Relaxed crystal structures

YbGa (I4/mmm), relaxed in r2SCAN:
{"group": "I4/mmm", "cell": {"a": 6.702, "c": 7.902}, "sites": [["Ga", "8h", 0.2077, 0.2077, 0], ["Yb", "4e", 0, 0, 0.2999], ["Yb", "4d", 0, 0.5, 0.25]]}

YbGa2 (Imma), relaxed in r2SCAN:
{"group": "Imma", "cell": {"a": 4.42, "b": 7.139, "c": 7.612}, "sites": [["Yb", "4e", 0, 0.25, 0.5359], ["Ga", "8h", 0, 0.0485, 0.1627]]}
